Relaxed structures from a DFT study of one HCl molecule in organosilicate glass (SiCOH) with one methyl group to each Si (modelled as Si22C22O33H66)

They can include metastable forms, forms that only their symmetry keeps from distorting, and reference structures, such as a clean host or a free molecule. Many lattices were held, and may come from another functional. Learned potentials proposed many of the starting structures, and made any amorphous part.

A cell of the film with one added HCl (22 C, 1 Cl, 67 H, 33 O and 22 Si atoms), relaxed in r2SCAN+rVV10:
145
Lattice="12.3945 -0.1529 0.0934 -0.1521 12.0076 0.1371 0.0972 0.1353 11.3159" pbc="T T T"
H 9.005 0.749 0.08
H 4.407 3.588 0.212
H 5 9.8 0.347
C 5.318 10.848 0.344
H 11.078 10.876 0.277
H 4.905 1.901 0.386
H 6.1 3.203 0.531
Si 7.154 11.001 0.541
H 0.916 1.038 0.569
H 7.499 1.437 0.698
O 0.365 7.35 0.735
C 1.665 9.877 0.697
C 5.071 2.914 0.763
Si 0.161 5.738 0.794
C 5.831 6.445 0.825
H 2.567 0.569 1.008
H 4.794 6.122 0.984
H 9.7 6.949 0.998
H 8.545 4.66 1.091
C 9.191 7.911 1.103
H 0.819 10.409 1.137
H 9.365 3.109 1.248
H 4.795 11.367 1.157
C 1.712 1.179 1.308
H 2.009 2.232 1.275
H 6.492 5.705 1.288
O 1.494 5.038 1.422
H 5.964 7.386 1.371
H 2.343 9.603 1.512
H 9.903 8.607 1.556
C 8.921 3.931 1.819
H 8.372 7.786 1.818
O 11.33 5.338 1.904
O 7.548 10.614 2.081
H 8.075 3.549 2.393
H 4.382 8.675 2.442
Si 4.708 3.039 2.564
H 9.073 1.317 2.759
O 3.327 3.849 2.826
Si 10.191 4.735 2.876
Si 2.144 4.936 2.899
Si 1.1 0.739 2.993
H 12.12 8.24 2.995
O -0.041 11.465 3.058
O 4.538 1.571 3.249
O 2.746 6.375 3.315
O 9.893 10.416 3.276
O 5.902 3.818 3.358
Si 8.374 10.995 3.42
C 4.297 8.744 3.53
C 8.555 0.805 3.575
O 0.256 1.985 3.581
H 7.544 1.222 3.651
O 9.57 5.963 3.742
H 3.52 9.482 3.761
O 10.862 3.701 3.938
H 5.255 9.115 3.91
O 2.324 0.363 4.01
O 1.032 4.486 3.979
C 11.999 8.635 4.01
Si 11.354 10.354 3.999
Si 3.872 7.105 4.239
O 5.186 6.154 4.332
H 0.583 8.751 4.412
H 9.097 1.053 4.493
Si 12.319 3.2 4.464
H 11.32 7.963 4.544
Si 3.682 1.069 4.553
Si 5.94 4.77 4.673
O 7.639 10.248 4.67
O 7.473 5.053 5.049
O 7.996 7.647 4.963
Si 8.656 6.172 5.065
H 4.909 11.078 5.122
O 3.239 2.369 5.441
O 11.221 10.965 5.515
O 3.268 7.272 5.74
C 4.557 11.938 5.697
Si 7.93 9.066 5.75
H 5.597 0.461 5.925
O 5.25 4.013 5.931
H 0.297 6.433 5.919
C 12.252 2.903 6.277
O 9.395 9.299 6.43
H 0.703 2.437 6.497
H 11.329 2.369 6.525
Si 3.803 3.49 6.479
O 2.774 4.746 6.466
H 10.112 4.981 6.608
C 9.615 5.959 6.625
H 5.67 8.653 6.577
H 4 11.571 6.564
H 8.836 0.281 6.662
H 10.376 6.734 6.748
Si 2.541 6.312 6.843
Si 10.395 10.518 6.846
H 12.282 3.831 6.853
C 0.747 6.696 6.883
C 6.601 9.035 7.01
H 0.574 7.765 7.057
H 3.792 9.494 7.374
H 6.401 10.027 7.428
H 8.94 6.02 7.488
C 9.404 11.913 7.534
H 10.178 0.745 7.718
H 0.226 6.146 7.671
H 6.88 8.381 7.84
O 11.461 9.96 7.944
H 2.183 9.599 8.105
C 3.928 2.746 8.163
H 3.201 1.933 8.259
H 6.439 5.499 8.271
O 3.275 6.593 8.268
C 3.25 9.472 8.321
H 4.925 2.337 8.357
H 8.834 11.567 8.406
H 9.732 4.201 8.501
H 3.705 3.481 8.941
H 3.579 10.327 8.922
Cl 9.473 3.178 9.233
Si 3.558 7.891 9.218
C 6.269 5.277 9.331
H 5.309 4.762 9.401
Si 11.347 9.631 9.538
H 7.05 4.584 9.662
H 0.87 5.33 9.823
O 5.08 7.825 9.76
O 9.997 8.755 9.764
O 0.264 8.907 9.834
H 11.531 5.546 10.034
O 7.693 7.569 10.098
H 10.477 11.834 10.191
H 7.723 1.126 10.308
Si 6.252 6.829 10.329
H 12.234 11.758 10.383
C 12.365 5.031 10.525
O 2.549 7.757 10.49
C 11.303 11.197 10.52
H 12.139 3.961 10.552
H 5.09 11.419 10.708
Si 8.723 8.63 10.774
O 8.005 10.092 10.851
Si 1.246 8.524 11.082
C 8.009 0.832 11.324
H 2.296 10.703 11.352

A cell of the film with one added HCl (22 C, 1 Cl, 67 H, 33 O and 22 Si atoms), relaxed in r2SCAN+rVV10:
145
Lattice="12.3945 -0.1529 0.0934 -0.1521 12.0076 0.1371 0.0972 0.1353 11.3159" pbc="T T T"
H 4.467 3.639 0.199
H 11.159 10.731 0.224
H 7.546 1.526 0.344
C 5.385 10.771 0.316
Si 7.214 11.085 0.309
H 4.962 1.955 0.404
H 5.155 9.704 0.417
C 1.727 9.898 0.506
H 1.277 0.751 0.553
H 6.152 3.259 0.572
C 5.682 6.537 0.689
O 0.447 7.385 0.675
C 5.117 2.972 0.775
Si 0.074 5.809 0.788
H 4.618 6.281 0.772
Cl 11.001 1.571 0.953
H 9.049 3.695 1.027
H 9.631 7.065 1.031
H 0.895 10.389 1.014
H 2.942 0.503 1.109
C 9.11 8.026 1.056
H 4.903 11.298 1.148
H 2.187 2.107 1.211
H 5.822 7.502 1.189
C 2.008 1.034 1.313
H 6.25 5.793 1.254
H 2.481 9.664 1.264
O 1.372 4.997 1.363
H 8.277 5.207 1.535
H 9.799 8.756 1.492
H 8.26 7.941 1.741
O 7.779 10.848 1.82
C 8.76 4.294 1.898
O 11.274 5.586 1.978
H 11.02 2.282 2.058
H 4.249 8.753 2.435
H 8.023 3.74 2.484
Si 4.702 3.118 2.56
H 8.773 1.519 2.769
O 3.221 3.76 2.75
Si 2.095 4.908 2.808
Si 10.234 4.749 2.892
Si 1.373 0.641 3.001
H 12.09 8.263 2.971
O 0.208 11.39 3.097
O 2.782 6.323 3.161
O 10.04 10.645 3.159
Si 8.481 11.11 3.249
O 4.701 1.67 3.303
O 5.78 4.067 3.327
O 11.004 3.384 3.405
C 4.093 8.819 3.515
C 8.465 0.872 3.594
O 0.587 1.911 3.628
H 3.273 9.521 3.7
H 7.425 1.11 3.844
O 0.985 4.521 3.924
H 5.007 9.236 3.95
O 2.597 0.252 4.016
C 11.904 8.634 3.985
Si 11.441 10.411 3.962
O 9.87 5.622 4.206
Si 3.726 7.155 4.197
Si 12.369 3.122 4.304
H 11.12 8.009 4.423
O 7.721 10.178 4.357
H 9.095 1.121 4.454
O 5.116 6.343 4.46
H 0.427 8.644 4.474
Si 3.881 1.066 4.586
Si 5.868 4.932 4.696
O 8.27 7.632 4.766
O 7.416 5.16 5.041
H 5.308 11.223 5.087
Si 8.706 6.134 5.22
O 3.321 2.303 5.494
Si 8.012 9.062 5.503
O 11.284 11.033 5.474
O 2.937 7.268 5.612
C 4.847 12 5.703
O 5.2 4.115 5.929
H 0.04 6.328 5.888
H 5.811 0.593 5.994
C 11.944 2.969 6.077
H 11.269 2.117 6.207
H 5.701 8.58 6.196
O 2.652 4.702 6.308
O 9.379 9.424 6.307
Si 3.768 3.532 6.459
H 11.45 3.867 6.457
H 4.311 11.518 6.525
H 0.45 2.943 6.58
H 8.991 0.441 6.663
Si 2.323 6.243 6.725
C 6.607 8.958 6.68
Si 10.431 10.568 6.782
C 0.517 6.527 6.853
C 9.307 6.09 6.957
H 10.225 6.675 7.065
H 0.315 7.571 7.123
H 6.379 9.932 7.123
H 3.81 9.395 7.189
H 9.51 5.063 7.279
C 9.656 -0.03 7.396
H 6.851 8.281 7.505
H 0.052 5.89 7.61
H 8.575 6.515 7.651
H 10.315 0.743 7.802
H 2.209 9.544 7.924
O 11.454 9.905 7.862
O 3.107 6.519 8.124
C 3.272 9.39 8.139
C 3.861 2.944 8.2
H 6.577 5.261 8.297
H 3.013 2.28 8.405
H 4.782 2.389 8.403
H 8.878 11.603 8.353
H 3.627 10.237 8.738
H 3.801 3.785 8.895
Si 3.54 7.8 9.034
C 6.51 5.146 9.385
O 5.092 7.636 9.452
Si 11.373 9.545 9.45
H 5.694 4.451 9.59
H 7.44 4.679 9.732
O 10.029 8.661 9.701
O 0.301 8.817 9.704
H 0.566 5.261 9.809
H 7.262 1.177 10.002
O 7.664 7.602 10.024
H 11.299 5.697 10.101
Si 6.263 6.782 10.213
H 10.467 11.693 10.202
H 12.234 11.687 10.314
O 2.618 7.735 10.377
C 11.334 11.082 10.468
H 8.914 1.022 10.625
C 12.088 5.096 10.567
O 8.056 10.147 10.637
H 11.742 4.062 10.656
Si 8.716 8.655 10.67
H 5.021 11.25 10.698
C 7.857 0.919 10.886
Si 1.309 8.507 10.955
H 2.268 10.746 11.12

A cell of the film (22 C, 66 H, 33 O and 22 Si atoms), relaxed in r2SCAN+rVV10:
143
Lattice="12.3945 -0.1529 0.0934 -0.1521 12.0076 0.1371 0.0972 0.1353 11.3159" pbc="T T T"
H 9.053 0.823 0.115
H 4.367 3.59 0.19
H 5.053 9.864 0.233
C 5.359 10.916 0.244
H 11.149 10.873 0.256
H 4.92 1.923 0.38
H 0.991 0.929 0.509
H 6.072 3.265 0.521
Si 7.191 11.077 0.479
H 7.507 1.516 0.615
O 0.294 7.261 0.563
C 5.052 2.944 0.749
Si 0.077 5.664 0.738
C 1.672 9.74 0.697
C 5.826 6.474 0.788
H 4.792 6.134 0.927
H 2.636 0.474 0.98
H 9.672 6.997 1.014
H 8.487 4.768 1.13
C 9.168 7.964 1.099
H 0.832 10.285 1.132
H 4.819 11.419 1.056
C 1.78 1.098 1.249
H 2.08 2.147 1.179
H 9.271 3.188 1.211
H 6.486 5.759 1.288
H 5.924 7.43 1.317
O 1.431 4.993 1.355
H 2.305 9.397 1.521
H 9.879 8.659 1.556
C 8.856 3.999 1.819
H 8.335 7.857 1.801
O 11.287 5.366 1.913
O 7.543 10.693 2.027
H 8.007 3.615 2.389
H 4.362 8.722 2.401
Si 4.677 3.073 2.548
H 9.006 1.403 2.761
O 3.26 3.826 2.794
Si 2.096 4.937 2.83
Si 1.153 0.724 2.945
Si 10.164 4.729 2.885
H 12.053 8.271 2.976
O -0.019 11.474 3.04
O 4.562 1.607 3.246
O 2.73 6.38 3.182
O 9.882 10.514 3.237
O 5.839 3.906 3.331
Si 8.352 11.062 3.381
O 0.35 2.012 3.493
C 4.236 8.778 3.486
C 8.49 0.867 3.563
H 7.468 1.257 3.632
H 3.464 9.525 3.699
O 9.598 5.926 3.823
O 10.848 3.62 3.858
O 0.982 4.539 3.931
H 5.185 9.133 3.903
O 2.365 0.346 3.975
C 11.928 8.665 3.991
Si 11.334 10.404 3.974
Si 3.783 7.137 4.171
Si 12.325 3.191 4.396
O 5.109 6.215 4.358
H 0.502 8.752 4.407
Si 3.705 1.072 4.537
H 9.015 1.117 4.491
H 11.223 8.007 4.509
O 7.617 10.283 4.611
Si 5.882 4.834 4.664
O 8.022 7.692 4.899
O 7.413 5.119 5.037
Si 8.63 6.199 5.094
H 4.967 11.102 5.088
O 3.232 2.349 5.439
O 11.199 11.025 5.487
O 3.08 7.306 5.627
Si 7.916 9.104 5.693
C 4.593 11.947 5.672
H 5.619 0.482 5.916
O 5.207 4.045 5.912
H 0.164 6.411 5.971
C 12.244 2.861 6.201
O 2.704 4.759 6.347
H 11.385 2.212 6.399
H 0.753 2.498 6.444
Si 3.753 3.523 6.44
O 9.36 9.374 6.401
H 5.652 8.653 6.489
H 4.035 11.557 6.528
H 8.844 0.37 6.669
C 9.498 6.029 6.706
H 12.13 3.778 6.786
H 9.902 5.017 6.826
Si 2.453 6.314 6.763
H 10.319 6.745 6.795
Si 10.375 10.576 6.819
C 0.659 6.663 6.916
C 6.574 9.037 6.938
H 0.481 7.726 7.116
H 3.831 9.504 7.345
H 6.36 10.018 7.375
H 8.811 6.22 7.539
C 9.403 11.975 7.535
H 10.19 0.789 7.743
H 0.184 6.091 7.718
H 6.853 8.368 7.757
O 11.439 9.999 7.907
H 2.208 9.582 8.043
O 3.28 6.577 8.141
C 3.839 2.869 8.16
H 2.991 2.201 8.342
H 4.76 2.306 8.341
H 6.494 5.452 8.266
C 3.269 9.452 8.279
H 8.827 11.609 8.394
H 3.782 3.683 8.888
H 3.583 10.29 8.912
Si 3.56 7.843 9.132
C 6.447 5.254 9.343
H 5.603 4.582 9.514
Si 11.364 9.65 9.498
H 7.362 4.72 9.627
O 5.077 7.745 9.677
O 0.296 8.93 9.743
H 0.651 5.026 9.788
O 10.025 8.767 9.758
H 11.332 5.304 10.05
O 7.684 7.648 10.077
H 7.859 1.194 10.24
H 10.502 11.84 10.202
Si 6.285 6.831 10.297
H 12.267 11.771 10.338
O 2.536 7.684 10.39
C 12.179 4.821 10.55
C 11.342 11.206 10.497
H 5.138 11.494 10.609
H 11.934 3.764 10.698
Si 8.738 8.681 10.755
O 8.064 10.165 10.808
Si 1.236 8.453 10.989
C 8.067 0.907 11.277
H 2.355 10.576 11.408

A cell of the film with one added HCl (22 C, 1 Cl, 67 H, 33 O and 22 Si atoms), relaxed in r2SCAN+rVV10:
145
Lattice="11.8319 -0.1017 0.5703 -0.1065 12.2159 -0.0664 0.5727 -0.072 11.2829" pbc="T T T"
H 5.939 5.236 0.298
H 1.582 7.702 0.262
Si 1.646 0.963 0.432
H 2.541 6.23 0.53
O 5.114 1.811 0.654
H 8.236 4.107 0.802
O 1.296 11.628 0.799
H 4.701 6.356 0.873
H 11.127 1.459 0.997
O 11.484 5.128 0.961
C 1.851 6.939 0.998
Si 7.252 11.212 1.113
C 5.311 5.493 1.157
O 7.161 9.601 1.314
H 9.698 11.43 1.314
H 4.64 4.652 1.367
Si 0.371 6.041 1.614
Si 8.161 8.347 1.577
H 8.974 0.753 1.7
H 3.317 9.557 1.716
O 2.05 1.831 1.751
H 2.382 7.419 1.824
O 0.055 9.519 1.768
C 8.825 11.887 1.789
O 5.96 11.904 1.858
Si 5.572 1.227 2.091
Si 1.151 10.672 2.11
O 7.332 7.145 2.238
H 9.775 3.208 2.521
Si 6.338 5.926 2.615
O 9.315 8.841 2.596
C 2.807 10.011 2.573
O 6.783 2.109 2.664
O 0.824 4.952 2.735
O 11.127 6.947 2.868
H 3.446 10.826 2.935
H 8.896 11.694 2.865
O 4.288 1.299 3.09
Si 2.826 2.012 3.15
O 7.236 4.685 3.131
Si 10.8 8.512 3.166
H 2.74 9.268 3.375
O 0.527 11.535 3.35
C 9.395 2.94 3.513
O 2.986 3.591 3.473
Si 7.563 3.174 3.638
H 5.905 9.791 3.611
H 9.696 1.91 3.727
Si 1.899 4.738 3.927
O 5.415 6.413 3.865
O 2.774 6.102 4.133
H 9.899 3.599 4.231
O 1.964 1.375 4.353
H 6.995 8.651 4.409
C 6.364 9.529 4.569
Si 1.028 0.108 4.777
Si 4.169 6.486 4.883
H 7.008 10.363 4.871
C 10.83 8.889 4.963
H 10.326 9.844 5.148
H 0.292 3.449 5.239
O 4.008 8.055 5.343
H 5.835 2.94 5.368
C 6.929 2.91 5.358
H 11.846 8.966 5.359
C 0.994 4.26 5.457
H 10.315 8.114 5.537
H 10.701 1.2 5.606
H 7.232 1.927 5.738
O 1.79 11.379 5.702
H 4.184 1.289 5.789
H 0.429 5.114 5.845
Si 5.081 9.214 5.836
H 7.298 3.668 6.056
H 4.339 4.359 6.126
O 4.241 10.549 6.136
C 11.353 0.58 6.228
H 1.67 3.912 6.244
H 8.249 7.572 6.223
H 2.383 8.058 6.185
H 9.146 6.048 6.339
C 4.393 5.424 6.374
H 7.378 6.051 6.396
H 10.665 11.94 6.52
C 8.272 6.595 6.714
Si 3.066 11.511 6.732
C 3.852 1.017 6.795
H 5.349 5.603 6.874
Cl 1.313 7.806 6.894
H 11.641 1.172 7.104
H 3.117 1.759 7.127
H 3.598 5.639 7.097
H 7.123 11.613 7.081
O 5.766 8.674 7.203
H 9.719 3.33 7.371
H 4.717 1.064 7.463
H 8.392 10.625 7.824
H 8.557 0.176 8.024
C 7.782 11.527 7.952
H 8.31 2.512 8.066
H 1.666 5.281 8.175
C 9.318 2.879 8.286
H 2.146 9.925 8.373
C 2.556 10.938 8.409
H 9.945 2.016 8.535
Si 8.373 6.793 8.545
H 4.498 3.11 8.642
Si 5.823 8.539 8.823
H 1.782 11.593 8.822
O 9.764 7.568 8.892
H 3.412 8.033 9.092
H 3.4 10.952 9.106
C 1.744 5.035 9.237
O 7.151 7.672 9.152
H 11.594 9.914 9.221
H 1.923 3.958 9.325
O 8.334 5.348 9.294
H 4.443 6.608 9.341
H 6.024 3.511 9.442
C 4.359 7.686 9.515
O 5.94 10.016 9.493
Si 6.776 11.41 9.489
O 5.819 0.423 9.632
C 5.001 3.156 9.611
H 2.611 5.563 9.64
Si 9.292 4.08 9.693
O 10.815 4.614 9.928
H 4.492 3.909 10.222
C 11.05 9.765 10.16
H 10.189 10.445 10.163
Si 10.494 8.019 10.279
Si 4.988 1.533 10.478
O 11.765 7.029 10.522
Si 12.015 5.419 10.646
H 4.323 7.848 10.596
H 12.21 0.907 10.654
O 3.469 0.983 10.677
H 0.782 2.623 10.718
O 7.736 11.471 10.802
C 0.679 1.567 10.977
H 11.717 10.036 10.986
H 7.673 2.977 11.237
C 8.71 3.318 11.263
H 9.341 2.453 11.5
O 9.413 7.783 11.48

A cell of the film with one added HCl (22 C, 1 Cl, 67 H, 33 O and 22 Si atoms), relaxed in r2SCAN+rVV10:
145
Lattice="11.8319 -0.1017 0.5703 -0.1065 12.2159 -0.0664 0.5727 -0.072 11.2829" pbc="T T T"
H 7.895 3.654 0.386
H 1.678 7.785 0.353
O 8.791 7.987 0.398
Si 1.718 0.923 0.502
H 2.663 6.322 0.574
H 11.323 1.763 0.747
O 5.19 2.021 0.744
H 4.812 6.519 0.686
O 1.09 11.621 0.731
H 4.822 4.752 0.898
O 11.676 5.155 0.854
C 5.45 5.649 0.863
C 1.948 6.995 1.059
Si 7.268 11.241 1.188
H 9.709 11.399 1.453
H 9.062 0.79 1.553
Si 0.471 6.03 1.574
O 7.16 9.683 1.625
H 3.221 9.693 1.7
Si 8.13 8.404 1.813
O 5.953 11.989 1.802
C 8.842 11.967 1.807
O 2.05 1.657 1.919
H 2.454 7.448 1.915
Si 5.643 1.318 2.135
Si 1.015 10.706 2.079
H 9.916 3.09 2.233
Si 6.388 5.85 2.428
O 7.227 7.233 2.42
O 11.823 9.377 2.351
O 7.455 4.65 2.622
C 2.705 10.143 2.554
O 6.918 2.072 2.743
O 0.892 4.903 2.668
O 11.145 6.87 2.792
O 9.303 8.77 2.87
H 3.32 10.986 2.893
H 8.861 11.948 2.902
O 4.384 1.341 3.151
Si 10.844 8.405 3.232
Si 2.866 1.877 3.296
C 9.591 2.976 3.273
O 0.343 11.6 3.272
Si 7.775 3.278 3.443
H 2.689 9.408 3.366
H 9.896 1.984 3.62
O 2.886 3.452 3.65
O 5.413 5.861 3.728
H 10.142 3.727 3.853
Si 1.873 4.697 3.943
O 2.794 6.029 4.133
H 6.183 10.436 4.164
O 2.135 1.072 4.495
H 0.367 8.721 4.69
H 7.199 9.108 4.734
Si 0.935 -0.002 4.761
Si 4.271 6.335 4.765
O 4.355 7.951 4.942
C 11.128 8.599 5.038
C 6.486 9.873 5.054
C 7.215 3.414 5.197
H 6.126 3.506 5.232
C 0.867 4.375 5.449
H 10.694 9.524 5.428
H 10.916 1.51 5.642
H 10.69 7.76 5.585
O 1.396 10.998 5.602
H 7.654 4.278 5.703
H 0.299 5.267 5.738
H 6.994 10.562 5.738
H 7.489 2.512 5.751
H 11.984 3.465 5.839
Si 5.014 9.123 5.853
O 3.895 10.309 6.066
C 11.343 0.668 6.192
H 4.618 11.929 6.155
H 10.548 -0.069 6.34
H 1.494 4.082 6.296
H 4.22 4.382 6.255
H 1.974 7.987 6.306
Cl 5.26 0.895 6.396
C 4.43 5.451 6.377
H 9.095 6.328 6.359
H 7.337 6.533 6.377
H 8.392 7.949 6.359
Si 2.38 10.381 6.739
H 5.426 5.545 6.819
C 8.278 6.937 6.761
H 9.924 4.14 7.06
H 3.713 5.855 7.098
H 11.649 1.025 7.181
C 1.822 8.664 7.155
O 5.325 8.458 7.308
H 8.037 0.348 7.406
H 0.758 8.637 7.414
H 8.751 2.885 7.478
C 9.638 3.416 7.83
H 2.654 0.349 7.926
H 10.452 2.691 7.914
H 1.537 5.849 8.014
H 2.382 8.265 8.007
H 9.039 11.386 8.07
C 2.461 11.523 8.189
C 8.47 0.007 8.351
Si 8.31 6.982 8.606
H 4.263 2.808 8.674
H 9.068 0.818 8.772
Si 5.827 8.805 8.819
O 6.364 10.334 8.795
H 3.333 11.32 8.819
H 1.572 11.436 8.822
H 1.901 4.357 8.893
C 1.687 5.424 9.011
O 9.656 7.772 9.071
O 7.015 7.766 9.192
O 8.302 5.488 9.255
H 5.659 3.614 9.409
H 2.572 5.898 9.446
H 11.488 10.061 9.374
Si 7.066 11.642 9.447
Si 9.343 4.233 9.458
C 4.737 3.065 9.628
O 6.032 0.54 9.795
H 0.795 1.352 9.903
H 3.68 9.331 9.944
O 10.772 4.812 9.976
H 4.065 7.6 10.012
C 4.492 8.606 10.061
H 4.071 3.745 10.171
C 10.986 9.924 10.338
H 7.763 2.581 10.393
H 10.148 10.625 10.375
Si 10.409 8.184 10.458
Si 5.058 1.543 10.609
Si 12.017 5.605 10.608
C 8.682 3.07 10.726
O 11.697 7.206 10.653
H 1.293 2.836 10.75
O 3.672 0.751 10.931
C 0.996 1.792 10.885
H 9.423 2.286 10.926
O 7.779 11.24 10.85
H 4.912 8.734 11.066
H 11.698 10.175 11.129
H 6.703 5.487 11.292

A cell of the film with one added HCl (22 C, 1 Cl, 67 H, 33 O and 22 Si atoms), relaxed in r2SCAN+rVV10:
145
Lattice="11.8319 -0.1017 0.5703 -0.1065 12.2159 -0.0664 0.5727 -0.072 11.2829" pbc="T T T"
H 1.697 7.835 0.319
Si 1.738 1.046 0.513
H 2.666 6.358 0.487
O 1.261 11.697 0.728
O 5.175 1.996 0.774
H 11.22 1.583 0.924
H 4.785 6.427 0.924
O 11.646 5.228 0.978
C 1.997 7.046 1.013
H 4.961 4.668 1.099
C 5.508 5.615 1.053
Si 7.334 11.306 1.161
O 7.218 9.712 1.438
H 9.78 11.472 1.404
Si 0.541 6.114 1.635
H 9.094 0.831 1.689
Si 8.167 8.42 1.67
H 3.378 9.748 1.698
H 2.561 7.494 1.835
O 0.12 9.561 1.758
C 8.909 11.978 1.833
O 2.155 1.723 1.943
O 6.03 12.015 1.854
Si 1.164 10.767 2.061
Si 5.7 1.343 2.154
O 7.302 7.306 2.426
H 9.993 3.134 2.456
Si 6.503 5.903 2.568
O 9.411 8.847 2.608
C 2.839 10.175 2.551
O 6.974 2.156 2.685
O 1.019 4.973 2.689
O 7.588 4.725 2.811
O 11.29 6.983 2.936
H 3.447 11.007 2.929
H 8.951 11.842 2.92
O 4.476 1.387 3.225
Si 10.897 8.541 3.179
Si 2.96 1.946 3.314
H 2.799 9.418 3.341
O 0.501 11.655 3.267
C 9.613 2.946 3.467
Si 7.798 3.283 3.545
H 9.872 1.921 3.748
O 2.984 3.51 3.704
O 5.583 5.96 3.903
H 5.917 10.526 3.867
Si 1.994 4.787 3.968
H 10.146 3.636 4.133
O 2.944 6.101 4.115
O 2.213 1.147 4.531
H 7.178 9.506 4.571
Si 1.005 0.043 4.781
Si 4.366 6.456 4.842
C 6.344 10.174 4.811
O 4.423 8.072 4.963
C 10.919 8.927 4.976
H 5.998 3.386 5.206
H 10.356 9.843 5.182
C 7.084 3.255 5.255
H 0.277 3.695 5.324
H 11.935 9.07 5.349
H 6.74 11.042 5.348
C 0.97 4.529 5.469
H 10.466 8.113 5.548
H 11.014 1.604 5.611
H 7.276 2.285 5.73
H 0.376 5.427 5.677
O 1.462 11.112 5.689
Si 5.076 9.301 5.809
H 7.493 4.036 5.901
H 1.803 8.028 5.851
H 2.7 1.676 6.087
C 11.397 0.739 6.157
H 8.321 7.805 6.248
O 3.885 10.313 6.239
H 10.578 0.022 6.274
H 1.577 4.301 6.349
H 9.159 6.243 6.289
H 7.392 6.313 6.327
H 4.305 4.54 6.39
C 4.437 5.623 6.487
C 8.302 6.802 6.685
C 1.714 8.526 6.823
Si 2.342 10.275 6.784
H 5.383 5.8 7.006
H 3.632 5.992 7.131
H 0.663 8.482 7.135
H 11.69 1.071 7.159
H 10.15 4.161 7.167
O 5.728 8.666 7.158
H 7.599 0.09 7.262
Cl 2.942 2.027 7.33
H 8.997 2.847 7.442
H 2.29 7.943 7.551
H 8.673 11.147 7.835
C 9.819 3.411 7.893
H 10.655 2.724 8.053
H 1.454 5.668 8.087
C 8.062 12.022 8.086
H 8.846 0.629 8.399
Si 8.365 6.901 8.526
C 2.263 11.059 8.461
H 1.465 11.806 8.526
H 4.851 3.198 8.654
H 3.202 11.565 8.701
Si 5.884 8.728 8.773
H 1.786 4.206 9.027
O 9.767 7.621 8.951
C 1.61 5.284 9.1
O 7.154 7.788 9.138
O 8.281 5.419 9.206
H 2.073 10.318 9.245
O 6.138 10.259 9.235
H 11.438 10.051 9.324
H 4.272 7.018 9.439
Si 9.336 4.193 9.498
H 2.514 5.754 9.498
H 3.504 8.624 9.454
Si 6.936 11.642 9.494
O 5.955 0.614 9.749
C 5.028 3.311 9.725
C 4.425 8.077 9.671
H 5.973 3.848 9.857
H 0.715 1.547 10.031
H 4.233 3.945 10.134
H 7.835 2.365 10.21
O 10.673 4.815 10.18
C 10.898 9.879 10.261
H 10.024 10.538 10.265
Si 10.41 8.112 10.368
Si 5.077 1.688 10.588
C 8.62 2.968 10.674
Si 11.98 5.585 10.707
O 11.729 7.202 10.662
H 4.61 8.158 10.747
O 3.593 1.055 10.805
O 7.835 11.506 10.843
H 9.414 2.281 10.992
C 0.869 1.847 11.074
H 1.01 2.931 11.11
H 11.562 10.165 11.083
H 6.723 5.531 11.448
O 9.302 7.813 11.533
H 8.207 3.439 11.571
